Relaxed point defects in AsBi2S2 (P-1)

Each is one defect in a periodic cell, named by the atoms that it adds and removes. Nearby atoms may have rearranged, and its site needn't be the most stable one. Unless it was free, the lattice is the bulk crystal's, which may come from another functional.

One S vacancy (As12Bi24S23), relaxed in r2SCAN+D4:
59
Lattice="-4.9501 11.1732 -1.4695 7.4653 1.2384 9.7109 20.3805 10.2444 10.7593" pbc="T T T"
As -2.81 7.288 -0.666
Bi -2.099 9.715 0.447
Bi 1.616 2.233 1.383
Bi 0.291 12.575 2.404
Bi 4.264 5.523 3.055
S 3.171 12.76 3.253
S 5.364 9.224 3.447
S 2.595 1.405 3.66
S 6.626 5.879 4.374
S 1.347 10.559 4.734
S 3.383 7.341 5.54
S 5.472 15.355 5.569
S 5.06 3.34 5.663
S 8.969 14.747 5.807
Bi 3.667 10.859 5.905
Bi 7.74 3.698 6.513
Bi 5.828 7.652 6.487
Bi 9.3 17.52 7.047
S 6.476 11.64 7.151
Bi 12.883 10.065 7.301
S 8.521 7.805 7.429
Bi 6.611 14.221 7.653
Bi 8.853 10.89 7.968
As 6.217 5.52 8.246
Bi 10.692 6.711 8.203
S 15.577 8.625 8.432
As 7.827 1.968 8.689
As 9.952 13.394 8.808
As 15.6 18.562 9.23
As 11.268 9.295 9.548
As 10.203 16.493 9.553
As 12.006 12.579 9.833
Bi 7.342 7.405 10.059
As 16.915 13.981 10.167
As 18.494 10.376 10.399
S 7.93 10.746 10.497
As 12.974 7.933 10.562
S 9.433 6.112 10.912
Bi 12.376 14.958 11.375
As 12.88 4.588 11.545
S 12.98 18.244 11.55
Bi 10.723 11.03 11.741
Bi 14.57 11.722 11.802
Bi 15.551 7.924 12.137
Bi 18.219 12.525 12.237
Bi 19.484 9.057 12.677
S 14.374 14.031 12.794
Bi 16.613 16.716 12.895
S 18.745 15.294 13.054
S 16.395 11.092 13.42
S 17.924 18.835 13.511
S 18.511 12.354 15.576
S 19.756 8.962 16.068
Bi 18.783 15.006 16.099
S 20.121 17.569 16.421
S 21.859 14.387 16.792
Bi 20.325 20.033 17.45
Bi 22.038 16.702 17.93
Bi 23.666 13.071 18.181
